Relaxed structures from a DFT study of these cases:
- H2 adsorbed on β-Si3N4(0001) with 6.0 OH and 6.0 NH per nm², carrying the product of O-H* + MoF6 → O-MoF5* + HF
- the reaction MoF5* + H2 → MoHF4* + HF on β-Si3N4(0001) with 6.0 OH and 6.0 NH per nm², carrying the product of O-H* + MoF6 → O-MoF5* + HF

They can include metastable forms and reference structures, such as a clean host or a free molecule. Learned potentials proposed many of the starting structures, and made any amorphous part.

A slab (F5H35MoN60O9Si45), relaxed in r2SCAN+rVV10 with the first 60 atoms held:
155
Lattice="13.1581 0 0 -6.5791 11.3953 0 0 0 27.5" pbc="T T F"
H 10.907 0.976 6
H 6.859 1.361 6
H 1.971 1.461 6
H 4.328 4.775 6
H 0.28 5.159 6
H 8.55 5.26 6
H -2.251 8.573 6
H 6.859 8.958 6
H 1.971 9.058 6
H 4.546 1.866 6.36
H -0.657 2.727 6.36
H 9.269 3.005 6.359
H -2.033 5.664 6.36
H 5.922 6.525 6.36
H 2.689 6.803 6.359
H 4.546 9.463 6.36
H -0.657 10.323 6.36
H -3.89 10.602 6.359
N 8.772 0 7.197
Si 10.487 0.212 7.197
Si 7.731 1.379 7.197
Si 1.52 2.207 7.197
N -0.203 2.392 7.197
N 4.609 2.426 7.197
N 8.752 2.779 7.197
N 2.193 3.798 7.197
Si 3.908 4.011 7.197
Si 1.152 5.177 7.197
Si 8.099 6.006 7.197
N -1.97 6.225 7.197
N 6.376 6.191 7.197
N 2.173 6.577 7.197
N -4.386 7.597 7.197
Si -2.672 7.809 7.197
Si 7.731 8.975 7.197
Si 1.52 9.804 7.197
N -0.203 9.989 7.197
N 4.609 10.023 7.197
N -4.406 10.375 7.197
N 4.386 0 8.649
N 10.985 1.02 8.649
N 1.97 1.372 8.649
N 6.783 1.406 8.649
Si 5.059 1.591 8.649
Si -1.152 2.42 8.649
Si 9.251 3.586 8.649
N -2.193 3.799 8.649
N 4.406 4.818 8.649
N 0.203 5.205 8.649
N 8.549 5.171 8.649
Si -1.52 5.389 8.649
Si 5.427 6.218 8.649
Si 2.672 7.384 8.649
N 4.386 7.597 8.649
N -2.173 8.617 8.649
N 1.97 8.969 8.649
N 6.782 9.003 8.649
Si 5.059 9.188 8.649
Si -1.152 10.017 8.649
Si -3.908 11.183 8.649
N 8.772 0.002 10.115
Si 10.492 0.199 10.098
Si 7.74 1.392 10.1
Si 1.505 2.211 10.097
N -0.221 2.398 10.101
N 4.614 2.407 10.101
N 8.768 2.792 10.1
N 2.195 3.797 10.111
Si 3.914 3.995 10.097
Si 1.163 5.187 10.098
Si 8.08 6.003 10.099
N -1.961 6.211 10.102
N 6.356 6.196 10.101
N 2.184 6.59 10.102
N 8.768 7.593 10.119
Si -2.672 7.794 10.085
Si 7.737 8.986 10.097
Si 1.508 9.807 10.099
N -0.221 9.989 10.099
N 4.614 10.006 10.1
N -4.396 10.387 10.099
N 10.996 0.995 11.549
N 1.944 1.377 11.547
N 6.799 1.426 11.549
N 4.416 4.793 11.546
N -2.19 8.613 11.533
N 1.957 8.979 11.546
N 6.794 9.018 11.546
Si 5.081 1.587 11.567
Si -1.164 2.405 11.566
Si 9.246 3.601 11.568
N 0.224 5.214 11.551
N 8.521 5.172 11.551
Si -1.49 5.387 11.566
Si 5.411 6.202 11.565
Si 2.658 7.404 11.569
Si 5.071 9.182 11.564
Si -1.159 10.009 11.564
Si -3.915 11.204 11.56
N 4.383 0.001 11.666
N -2.19 3.803 11.669
N 4.382 7.593 11.668
Si -2.718 7.803 12.944
N -0.159 9.988 12.944
Si 10.467 0.222 13.016
Si 7.726 1.35 13.022
Si 1.539 2.218 13.012
N -0.165 2.411 12.973
N 4.573 2.449 12.969
N 8.755 2.728 12.967
Si 3.889 4.021 13.011
Si 1.15 5.155 13.021
Si 8.111 5.998 13.023
N 6.41 6.211 12.97
N -2 6.272 12.952
N 2.159 6.538 12.976
Si 7.716 8.957 13.014
Si 1.534 9.811 13.017
N 4.573 10.042 12.973
N -4.419 10.327 12.955
N 2.196 3.796 13.113
N 8.758 7.593 13.139
N 2.195 11.392 13.135
H 9.518 2.643 13.639
H -0.478 3.11 13.646
H 6.099 6.909 13.644
H 4.099 9.424 13.632
H 4.14 1.829 13.651
H -2.314 5.664 13.703
H 2.918 6.469 13.654
H -3.727 10.371 13.697
H -0.535 10.504 13.733
O 10.92 1.09 14.322
O 6.766 1.323 14.335
O 2.071 1.426 14.339
H 11.838 1.394 14.261
H 6.055 1.979 14.295
H 8.449 4.237 14.277
O 4.327 4.889 14.322
O 0.2 5.048 14.341
H 5.25 5.18 14.283
O 8.636 5.187 14.332
H 1.818 8.076 14.336
O -2.243 8.669 14.297
O 6.755 8.918 14.329
O 2.079 9.007 14.329
H 6.018 9.547 14.261
H 1.758 0.518 14.42
H -0.216 5.847 14.683
F -0.651 7.357 15.844
F -0.6 9.981 15.918
Mo -1.921 8.711 16.095
F -3.143 10.07 16.33
F -3.225 7.444 16.371
F -1.573 8.617 17.899

A slab (F5H35MoN60O9Si45), relaxed in r2SCAN+rVV10 with the first 60 atoms held:
155
Lattice="13.1581 0 0 -6.5791 11.3953 0 0 0 30" pbc="T T F"
H 10.907 0.976 6
H 6.859 1.361 6
H 1.971 1.461 6
H 4.328 4.775 6
H 0.28 5.159 6
H 8.55 5.26 6
H -2.251 8.573 6
H 6.859 8.958 6
H 1.971 9.058 6
H 4.546 1.866 6.36
H -0.657 2.727 6.36
H 9.269 3.005 6.359
H -2.033 5.664 6.36
H 5.922 6.525 6.36
H 2.689 6.803 6.359
H 4.546 9.463 6.36
H -0.657 10.323 6.36
H -3.89 10.602 6.359
N 8.772 0 7.197
Si 10.487 0.212 7.197
Si 7.731 1.379 7.197
Si 1.52 2.207 7.197
N -0.203 2.392 7.197
N 4.609 2.426 7.197
N 8.752 2.779 7.197
N 2.193 3.798 7.197
Si 3.908 4.011 7.197
Si 1.152 5.177 7.197
Si 8.099 6.006 7.197
N -1.97 6.225 7.197
N 6.376 6.191 7.197
N 2.173 6.577 7.197
N -4.386 7.597 7.197
Si -2.672 7.809 7.197
Si 7.731 8.975 7.197
Si 1.52 9.804 7.197
N -0.203 9.989 7.197
N 4.609 10.023 7.197
N -4.406 10.375 7.197
N 4.386 0 8.649
N 10.985 1.02 8.649
N 1.97 1.372 8.649
N 6.783 1.406 8.649
Si 5.059 1.591 8.649
Si -1.152 2.42 8.649
Si 9.251 3.586 8.649
N -2.193 3.799 8.649
N 4.406 4.818 8.649
N 0.203 5.205 8.649
N 8.549 5.171 8.649
Si -1.52 5.389 8.649
Si 5.427 6.218 8.649
Si 2.672 7.384 8.649
N 4.386 7.597 8.649
N -2.173 8.617 8.649
N 1.97 8.969 8.649
N 6.782 9.003 8.649
Si 5.059 9.188 8.649
Si -1.152 10.017 8.649
Si -3.908 11.183 8.649
N 8.772 0.002 10.115
Si 10.492 0.199 10.098
Si 7.74 1.392 10.1
Si 1.505 2.211 10.097
N -0.221 2.398 10.101
N 4.614 2.407 10.101
N 8.768 2.792 10.1
N 2.195 3.797 10.111
Si 3.914 3.995 10.097
Si 1.163 5.187 10.098
Si 8.08 6.003 10.099
N -1.961 6.211 10.102
N 6.356 6.196 10.101
N 2.184 6.59 10.102
N 8.768 7.593 10.119
Si -2.672 7.794 10.085
Si 7.737 8.986 10.097
Si 1.508 9.807 10.099
N -0.221 9.989 10.099
N 4.614 10.006 10.1
N -4.396 10.387 10.099
N 10.996 0.995 11.549
N 1.944 1.377 11.547
N 6.799 1.426 11.549
N 4.416 4.793 11.546
N -2.19 8.613 11.533
N 1.957 8.979 11.546
N 6.794 9.018 11.546
Si 5.081 1.587 11.567
Si -1.164 2.405 11.566
Si 9.246 3.601 11.568
N 0.224 5.214 11.551
N 8.521 5.172 11.551
Si -1.49 5.387 11.566
Si 5.411 6.202 11.565
Si 2.658 7.404 11.569
Si 5.071 9.182 11.564
Si -1.159 10.009 11.564
Si -3.915 11.204 11.56
N 4.383 0.001 11.666
N -2.19 3.803 11.669
N 4.382 7.593 11.668
Si -2.718 7.803 12.944
N -0.159 9.988 12.944
Si 10.467 0.222 13.016
Si 7.726 1.35 13.022
Si 1.539 2.218 13.012
N -0.165 2.411 12.973
N 4.574 2.449 12.969
N 8.755 2.728 12.967
Si 3.889 4.021 13.011
Si 1.15 5.155 13.021
Si 8.111 5.998 13.023
N 6.41 6.211 12.97
N -2 6.272 12.952
N 2.159 6.538 12.976
Si 7.716 8.957 13.014
Si 1.534 9.811 13.017
N 4.573 10.042 12.973
N -4.419 10.327 12.955
N 2.196 3.796 13.113
N 8.758 7.593 13.139
N 2.195 11.392 13.135
H 9.518 2.643 13.639
H -0.478 3.11 13.646
H 6.099 6.909 13.644
H 4.099 9.424 13.632
H 4.14 1.829 13.651
H -2.315 5.664 13.703
H 2.918 6.469 13.654
H -3.727 10.371 13.697
H -0.535 10.504 13.733
O 10.92 1.09 14.322
O 6.766 1.323 14.335
O 2.071 1.426 14.339
H 11.838 1.394 14.261
H 6.055 1.979 14.295
H 8.449 4.237 14.277
O 4.327 4.889 14.322
O 0.2 5.048 14.341
H 5.25 5.18 14.283
O 8.636 5.187 14.332
H 1.818 8.076 14.336
O -2.243 8.669 14.297
O 6.755 8.918 14.329
O 2.079 9.007 14.329
H 6.018 9.547 14.261
H 1.758 0.518 14.42
H -0.216 5.847 14.683
F -0.651 7.357 15.844
F -0.6 9.981 15.918
Mo -1.921 8.711 16.095
F -3.143 10.07 16.33
F -3.225 7.444 16.371
F -1.573 8.617 17.899

A slab (F5H37MoN60O9Si45), relaxed in r2SCAN+rVV10 with the first 60 atoms held:
157
Lattice="13.1581 0 0 -6.5791 11.3953 0 0 0 30" pbc="T T F"
H 10.907 0.976 6
H 6.859 1.361 6
H 1.971 1.461 6
H 4.328 4.775 6
H 0.28 5.159 6
H 8.55 5.26 6
H -2.251 8.573 6
H 6.859 8.958 6
H 1.971 9.058 6
H 4.546 1.866 6.36
H -0.657 2.727 6.36
H 9.269 3.005 6.359
H -2.033 5.664 6.36
H 5.922 6.525 6.36
H 2.689 6.803 6.359
H 4.546 9.463 6.36
H -0.657 10.323 6.36
H -3.89 10.602 6.359
N 8.772 0 7.197
Si 10.487 0.212 7.197
Si 7.731 1.379 7.197
Si 1.52 2.207 7.197
N -0.203 2.392 7.197
N 4.609 2.426 7.197
N 8.752 2.779 7.197
N 2.193 3.798 7.197
Si 3.908 4.011 7.197
Si 1.152 5.177 7.197
Si 8.099 6.006 7.197
N -1.97 6.225 7.197
N 6.376 6.191 7.197
N 2.173 6.577 7.197
N -4.386 7.597 7.197
Si -2.672 7.809 7.197
Si 7.731 8.975 7.197
Si 1.52 9.804 7.197
N -0.203 9.989 7.197
N 4.609 10.023 7.197
N -4.406 10.375 7.197
N 4.386 0 8.649
N 10.985 1.02 8.649
N 1.97 1.372 8.649
N 6.783 1.406 8.649
Si 5.059 1.591 8.649
Si -1.152 2.42 8.649
Si 9.251 3.586 8.649
N -2.193 3.799 8.649
N 4.406 4.818 8.649
N 0.203 5.205 8.649
N 8.549 5.171 8.649
Si -1.52 5.389 8.649
Si 5.427 6.218 8.649
Si 2.672 7.384 8.649
N 4.386 7.597 8.649
N -2.173 8.617 8.649
N 1.97 8.969 8.649
N 6.782 9.003 8.649
Si 5.059 9.188 8.649
Si -1.152 10.017 8.649
Si -3.908 11.183 8.649
N 8.773 0.003 10.112
Si 10.492 0.2 10.097
Si 7.741 1.392 10.099
Si 1.505 2.21 10.096
N -0.22 2.397 10.099
N 4.614 2.406 10.101
N 8.767 2.793 10.101
N 2.196 3.797 10.11
Si 3.915 3.995 10.097
Si 1.164 5.186 10.097
Si 8.079 6.003 10.1
N -1.961 6.211 10.103
N 6.355 6.197 10.101
N 2.182 6.592 10.102
N 8.768 7.593 10.121
Si -2.672 7.794 10.087
Si 7.737 8.986 10.097
Si 1.509 9.808 10.099
N -0.22 9.988 10.101
N 4.614 10.006 10.099
N -4.394 10.385 10.099
N 10.998 0.995 11.547
N 1.943 1.373 11.545
N 6.799 1.426 11.548
N 4.417 4.792 11.546
N 0.224 5.203 11.547
N -2.19 8.612 11.538
N 1.959 8.984 11.548
N 6.793 9.02 11.547
Si 5.082 1.588 11.567
Si -1.163 2.405 11.564
Si 9.246 3.603 11.568
N 8.52 5.173 11.551
Si -1.488 5.384 11.565
Si 5.407 6.203 11.565
Si 2.652 7.404 11.573
Si 5.068 9.181 11.564
Si -1.157 10.006 11.566
Si -3.913 11.203 11.558
N 4.386 -0.001 11.668
N -2.191 3.801 11.667
N 4.378 7.594 11.669
Si -2.718 7.796 12.946
Si 10.468 0.224 13.014
Si 7.727 1.353 13.019
Si 1.539 2.215 13.01
N -0.165 2.41 12.971
N 4.575 2.45 12.968
N 8.754 2.732 12.968
Si 3.89 4.023 13.014
Si 1.152 5.148 13.017
Si 8.108 5.997 13.023
N 6.409 6.214 12.968
N -2 6.267 12.95
N 2.142 6.535 12.965
Si 7.715 8.956 13.013
Si 1.536 9.814 13.018
N -0.16 9.982 12.952
N 4.572 10.042 12.973
N -4.412 10.324 12.956
N 8.775 0.001 13.123
N 2.198 3.789 13.113
N 8.759 7.593 13.145
H 4.137 1.83 13.648
H 9.518 2.647 13.639
H -0.477 3.109 13.644
H 6.093 6.906 13.646
H 4.107 9.423 13.637
H -2.294 5.662 13.712
H 2.848 6.55 13.697
H -3.702 10.345 13.68
H -0.533 10.521 13.729
O 10.919 1.09 14.321
O 6.767 1.323 14.332
O 2.063 1.406 14.331
H 11.838 1.395 14.259
H 6.053 1.976 14.288
H 8.441 4.236 14.278
O 4.331 4.881 14.329
O 0.195 5.034 14.334
H 5.254 5.171 14.291
O 8.624 5.187 14.335
O -2.234 8.644 14.317
O 6.756 8.922 14.331
O 2.092 9.043 14.344
H 6.02 9.552 14.26
H 1.764 0.489 14.362
H 1.651 8.213 14.556
H -0.169 5.855 14.683
F -0.181 7.584 15.517
F -0.741 10.083 15.956
Mo -1.72 8.529 16.064
F -2.583 6.905 16.194
F -3.18 9.462 16.658
F -1.148 8.269 17.794
H -5.627 10.96 21.463
H -5.089 10.653 21.87

A slab (F5H37MoN60O9Si45), relaxed in r2SCAN+rVV10 with the first 60 atoms held:
157
Lattice="13.1581 0 0 -6.5791 11.3953 0 0 0 30" pbc="T T F"
H 10.907 0.976 6
H 6.859 1.361 6
H 1.971 1.461 6
H 4.328 4.775 6
H 0.28 5.159 6
H 8.55 5.26 6
H -2.251 8.573 6
H 6.859 8.958 6
H 1.971 9.058 6
H 4.546 1.866 6.36
H -0.657 2.727 6.36
H 9.269 3.005 6.359
H -2.033 5.664 6.36
H 5.922 6.525 6.36
H 2.689 6.803 6.359
H 4.546 9.463 6.36
H -0.657 10.323 6.36
H -3.89 10.602 6.359
N 8.772 0 7.197
Si 10.487 0.212 7.197
Si 7.731 1.379 7.197
Si 1.52 2.207 7.197
N -0.203 2.392 7.197
N 4.609 2.426 7.197
N 8.752 2.779 7.197
N 2.193 3.798 7.197
Si 3.908 4.011 7.197
Si 1.152 5.177 7.197
Si 8.099 6.006 7.197
N -1.97 6.225 7.197
N 6.376 6.191 7.197
N 2.173 6.577 7.197
N -4.386 7.597 7.197
Si -2.672 7.809 7.197
Si 7.731 8.975 7.197
Si 1.52 9.804 7.197
N -0.203 9.989 7.197
N 4.609 10.023 7.197
N -4.406 10.375 7.197
N 4.386 0 8.649
N 10.985 1.02 8.649
N 1.97 1.372 8.649
N 6.783 1.406 8.649
Si 5.059 1.591 8.649
Si -1.152 2.42 8.649
Si 9.251 3.586 8.649
N -2.193 3.799 8.649
N 4.406 4.818 8.649
N 0.203 5.205 8.649
N 8.549 5.171 8.649
Si -1.52 5.389 8.649
Si 5.427 6.218 8.649
Si 2.672 7.384 8.649
N 4.386 7.597 8.649
N -2.173 8.617 8.649
N 1.97 8.969 8.649
N 6.782 9.003 8.649
Si 5.059 9.188 8.649
Si -1.152 10.017 8.649
Si -3.908 11.183 8.649
N 8.773 0.003 10.113
Si 10.492 0.199 10.097
Si 7.741 1.392 10.099
Si 1.505 2.21 10.096
N -0.22 2.398 10.099
N 4.614 2.406 10.101
N 8.766 2.793 10.101
N 2.196 3.796 10.111
Si 3.915 3.995 10.098
Si 1.164 5.186 10.097
Si 8.078 6.003 10.099
N -1.96 6.212 10.103
N 6.355 6.197 10.102
N 2.182 6.591 10.102
N 8.768 7.594 10.122
Si -2.672 7.794 10.087
Si 7.737 8.986 10.097
Si 1.509 9.808 10.099
N -0.22 9.988 10.1
N 4.614 10.005 10.1
N -4.394 10.385 10.099
N 10.998 0.995 11.546
N 1.942 1.373 11.545
N 6.8 1.426 11.548
N 4.417 4.791 11.548
N 0.224 5.204 11.547
N -2.189 8.612 11.538
N 1.959 8.984 11.548
N 6.794 9.02 11.548
Si 5.082 1.588 11.567
Si -1.164 2.406 11.563
Si 9.246 3.604 11.567
N 8.52 5.174 11.552
Si -1.488 5.384 11.564
Si 5.408 6.203 11.566
Si 2.652 7.403 11.573
Si 5.069 9.181 11.564
Si -1.157 10.007 11.565
Si -3.912 11.203 11.558
N 4.386 -0.001 11.666
N -2.191 3.803 11.666
N 4.378 7.594 11.669
Si -2.716 7.797 12.946
Si 10.469 0.223 13.013
Si 7.729 1.354 13.018
Si 1.536 2.216 13.009
N -0.168 2.413 12.969
N 4.573 2.447 12.968
N 8.756 2.733 12.968
Si 3.89 4.02 13.015
Si 1.152 5.147 13.017
Si 8.109 5.998 13.024
N 6.41 6.216 12.968
N -1.999 6.268 12.951
N 2.143 6.534 12.966
Si 7.717 8.957 13.014
Si 1.535 9.814 13.018
N -0.16 9.986 12.951
N 4.573 10.042 12.973
N -4.41 10.324 12.956
N 8.776 0.001 13.123
N 2.197 3.788 13.115
N 8.761 7.594 13.146
H 9.52 2.646 13.638
H -0.48 3.113 13.642
H 6.093 6.906 13.647
H 4.107 9.422 13.637
H 4.147 1.827 13.656
H -2.295 5.662 13.712
H 2.849 6.549 13.697
H -3.699 10.346 13.681
H -0.532 10.531 13.724
H 1.758 0.482 14.35
O 10.922 1.09 14.32
O 6.773 1.32 14.334
O 2.046 1.403 14.333
H 11.839 1.398 14.255
H 6.055 1.969 14.299
H 8.443 4.236 14.275
O 4.331 4.877 14.331
O 0.195 5.032 14.334
H 5.255 5.165 14.296
O 8.625 5.187 14.335
O -2.23 8.647 14.317
O 6.758 8.925 14.331
O 2.089 9.042 14.345
H 6.021 9.554 14.259
H 1.647 8.213 14.556
H -0.168 5.853 14.685
F -0.189 7.565 15.517
F -0.698 10.069 15.944
H 4.044 1.373 16.103
Mo -1.712 8.538 16.063
H 4.73 1.098 16.197
F -2.602 6.93 16.21
F -3.15 9.507 16.652
F -1.141 8.279 17.794

A slab (F5H35MoN60O9Si45), relaxed in r2SCAN+rVV10 with the first 60 atoms held:
155
Lattice="13.1581 0 0 -6.5791 11.3953 0 0 0 30" pbc="T T F"
H 10.907 0.976 6
H 6.859 1.361 6
H 1.971 1.461 6
H 4.328 4.775 6
H 0.28 5.159 6
H 8.55 5.26 6
H -2.251 8.573 6
H 6.859 8.958 6
H 1.971 9.058 6
H 4.546 1.866 6.36
H -0.657 2.727 6.36
H 9.269 3.005 6.359
H -2.033 5.664 6.36
H 5.922 6.525 6.36
H 2.689 6.803 6.359
H 4.546 9.463 6.36
H -0.657 10.323 6.36
H -3.89 10.602 6.359
N 8.772 0 7.197
Si 10.487 0.212 7.197
Si 7.731 1.379 7.197
Si 1.52 2.207 7.197
N -0.203 2.392 7.197
N 4.609 2.426 7.197
N 8.752 2.779 7.197
N 2.193 3.798 7.197
Si 3.908 4.011 7.197
Si 1.152 5.177 7.197
Si 8.099 6.006 7.197
N -1.97 6.225 7.197
N 6.376 6.191 7.197
N 2.173 6.577 7.197
N -4.386 7.597 7.197
Si -2.672 7.809 7.197
Si 7.731 8.975 7.197
Si 1.52 9.804 7.197
N -0.203 9.989 7.197
N 4.609 10.023 7.197
N -4.406 10.375 7.197
N 4.386 0 8.649
N 10.985 1.02 8.649
N 1.97 1.372 8.649
N 6.783 1.406 8.649
Si 5.059 1.591 8.649
Si -1.152 2.42 8.649
Si 9.251 3.586 8.649
N -2.193 3.799 8.649
N 4.406 4.818 8.649
N 0.203 5.205 8.649
N 8.549 5.171 8.649
Si -1.52 5.389 8.649
Si 5.427 6.218 8.649
Si 2.672 7.384 8.649
N 4.386 7.597 8.649
N -2.173 8.617 8.649
N 1.97 8.969 8.649
N 6.782 9.003 8.649
Si 5.059 9.188 8.649
Si -1.152 10.017 8.649
Si -3.908 11.183 8.649
N 8.773 0.003 10.112
Si 10.492 0.2 10.097
Si 7.741 1.392 10.099
Si 1.505 2.21 10.096
N -0.22 2.397 10.099
N 4.614 2.406 10.101
N 8.767 2.793 10.101
N 2.196 3.796 10.11
Si 3.915 3.995 10.097
Si 1.164 5.186 10.097
Si 8.079 6.003 10.1
N -1.961 6.211 10.103
N 6.355 6.197 10.101
N 2.182 6.592 10.102
N 8.768 7.593 10.121
Si -2.672 7.794 10.086
Si 7.737 8.986 10.097
Si 1.51 9.808 10.099
N -0.22 9.988 10.101
N 4.614 10.006 10.099
N -4.394 10.385 10.099
N 10.998 0.995 11.547
N 1.943 1.373 11.545
N 6.799 1.426 11.547
N 4.417 4.792 11.546
N 0.224 5.202 11.546
N -2.19 8.612 11.538
N 1.959 8.985 11.548
N 6.793 9.02 11.547
Si 5.082 1.588 11.567
Si -1.163 2.405 11.564
Si 9.246 3.603 11.568
N 8.52 5.173 11.551
Si -1.488 5.383 11.564
Si 5.407 6.203 11.565
Si 2.652 7.404 11.573
Si 5.068 9.181 11.564
Si -1.157 10.007 11.566
Si -3.912 11.203 11.558
N 4.386 -0.001 11.668
N -2.191 3.801 11.667
N 4.378 7.594 11.669
N -1.999 6.267 12.95
Si -2.718 7.796 12.945
Si 10.468 0.224 13.013
Si 7.727 1.353 13.018
Si 1.539 2.215 13.01
N -0.165 2.409 12.971
N 4.575 2.45 12.968
N 8.754 2.732 12.968
Si 3.89 4.023 13.014
Si 1.152 5.148 13.016
Si 8.108 5.997 13.023
N 6.409 6.214 12.967
N 2.142 6.535 12.964
Si 7.716 8.956 13.013
Si 1.535 9.814 13.018
N -0.16 9.983 12.953
N 4.572 10.042 12.973
N -4.412 10.323 12.956
N 8.775 0.001 13.122
N 2.197 3.789 13.113
N 8.759 7.593 13.145
H 4.136 1.829 13.648
H 9.518 2.647 13.639
H -0.478 3.108 13.644
H 6.093 6.905 13.646
H 4.108 9.423 13.637
H -2.291 5.663 13.713
H 2.843 6.556 13.7
H -3.701 10.344 13.68
H -0.533 10.524 13.728
O 10.919 1.09 14.321
O 6.766 1.323 14.332
O 2.062 1.405 14.331
H 11.837 1.394 14.26
H 6.052 1.975 14.286
H 8.44 4.236 14.279
O 4.331 4.88 14.329
O 0.194 5.034 14.333
H 5.254 5.169 14.293
O 8.624 5.187 14.336
O -2.233 8.643 14.318
O 6.757 8.923 14.331
O 2.091 9.044 14.346
H 6.022 9.553 14.261
H 1.765 0.487 14.358
H 1.636 8.226 14.574
H -0.162 5.857 14.686
F -0.173 7.585 15.509
F -0.739 10.08 15.956
Mo -1.715 8.525 16.063
F -2.571 6.898 16.191
F -3.174 9.452 16.665
F -1.135 8.259 17.79

A slab (F4H36MoN60O9Si45), relaxed in r2SCAN+rVV10 with the first 60 atoms held:
155
Lattice="13.1581 0 0 -6.5791 11.3953 0 0 0 30" pbc="T T F"
H 10.907 0.976 6
H 6.859 1.361 6
H 1.971 1.461 6
H 4.328 4.775 6
H 0.28 5.159 6
H 8.55 5.26 6
H -2.251 8.573 6
H 6.859 8.958 6
H 1.971 9.058 6
H 4.546 1.866 6.36
H -0.657 2.727 6.36
H 9.269 3.005 6.359
H -2.033 5.664 6.36
H 5.922 6.525 6.36
H 2.689 6.803 6.359
H 4.546 9.463 6.36
H -0.657 10.323 6.36
H -3.89 10.602 6.359
N 8.772 0 7.197
Si 10.487 0.212 7.197
Si 7.731 1.379 7.197
Si 1.52 2.207 7.197
N -0.203 2.392 7.197
N 4.609 2.426 7.197
N 8.752 2.779 7.197
N 2.193 3.798 7.197
Si 3.908 4.011 7.197
Si 1.152 5.177 7.197
Si 8.099 6.006 7.197
N -1.97 6.225 7.197
N 6.376 6.191 7.197
N 2.173 6.577 7.197
N -4.386 7.597 7.197
Si -2.672 7.809 7.197
Si 7.731 8.975 7.197
Si 1.52 9.804 7.197
N -0.203 9.989 7.197
N 4.609 10.023 7.197
N -4.406 10.375 7.197
N 4.386 0 8.649
N 10.985 1.02 8.649
N 1.97 1.372 8.649
N 6.783 1.406 8.649
Si 5.059 1.591 8.649
Si -1.152 2.42 8.649
Si 9.251 3.586 8.649
N -2.193 3.799 8.649
N 4.406 4.818 8.649
N 0.203 5.205 8.649
N 8.549 5.171 8.649
Si -1.52 5.389 8.649
Si 5.427 6.218 8.649
Si 2.672 7.384 8.649
N 4.386 7.597 8.649
N -2.173 8.617 8.649
N 1.97 8.969 8.649
N 6.782 9.003 8.649
Si 5.059 9.188 8.649
Si -1.152 10.017 8.649
Si -3.908 11.183 8.649
N 8.77 0.002 10.11
Si 10.49 0.199 10.095
Si 7.74 1.392 10.096
Si 1.507 2.208 10.098
N -0.218 2.392 10.097
N 4.613 2.405 10.1
N 8.767 2.791 10.098
N 2.196 3.795 10.109
Si 3.914 3.995 10.098
Si 1.165 5.184 10.097
Si 8.077 6.006 10.099
N -1.96 6.211 10.1
N 6.353 6.199 10.102
N 2.179 6.593 10.1
N -4.385 7.595 10.121
Si -2.666 7.794 10.091
Si 7.738 8.987 10.097
Si 1.505 9.808 10.098
N -0.225 9.987 10.112
N 4.61 10.006 10.097
N -4.388 10.384 10.1
N 10.996 0.994 11.543
N 1.943 1.37 11.548
N 6.8 1.43 11.548
N 4.413 4.787 11.548
N 0.224 5.196 11.544
N 8.511 5.167 11.547
N 6.792 9.027 11.545
Si 5.078 1.59 11.566
Si -1.163 2.402 11.559
Si 9.251 3.608 11.557
N -2.188 3.796 11.648
Si -1.485 5.376 11.555
Si 5.398 6.202 11.564
Si 2.649 7.404 11.572
N -2.171 8.594 11.56
N 1.941 8.985 11.551
Si 5.069 9.183 11.561
Si -1.16 9.998 11.586
Si -3.909 11.2 11.562
N 4.375 7.599 11.661
N -2.186 11.391 11.666
N -2.017 6.24 12.937
N 2.144 6.525 12.946
Si 10.467 0.225 13.009
Si 7.743 1.382 13.009
Si 1.533 2.211 13.015
N -0.172 2.41 12.969
N 4.565 2.443 12.969
N 8.773 2.747 12.965
Si 3.881 4.021 13.02
Si 1.15 5.151 13.018
Si 8.09 5.989 13.018
N 6.392 6.204 12.97
Si -2.74 7.761 12.952
Si 7.717 8.957 13.01
Si 1.551 9.818 13.024
N -0.179 10.015 13.034
N 4.568 10.044 12.968
N -4.399 10.317 12.958
N 8.769 0.013 13.111
N 2.187 3.786 13.121
N 8.736 7.579 13.118
H 4.129 1.817 13.648
H 9.54 2.656 13.631
H -0.486 3.11 13.64
H 6.083 6.901 13.646
H 4.118 9.422 13.64
H -0.414 10.865 13.554
H -2.281 5.63 13.705
H 2.784 6.624 13.727
H -3.686 10.348 13.683
H 6.025 1.966 14.246
H 1.813 0.472 14.345
O 10.914 1.09 14.318
O 2.048 1.408 14.338
O 6.775 1.355 14.314
H 11.834 1.392 14.258
H 8.434 4.242 14.293
O 4.331 4.866 14.337
O 0.192 5.085 14.338
H 5.251 5.164 14.289
O 8.611 5.193 14.339
O 6.758 8.925 14.328
O 2.171 9.013 14.296
H 6.028 9.562 14.264
O -2.314 8.539 14.355
H -0.147 5.935 14.646
H 1.592 8.357 14.707
F -1.989 10.981 15.045
F -0.105 7.807 15.219
Mo -1.256 9.322 15.59
F 0.22 10.357 15.926
H -2.688 9.507 16.415
F -1.064 8.591 17.276
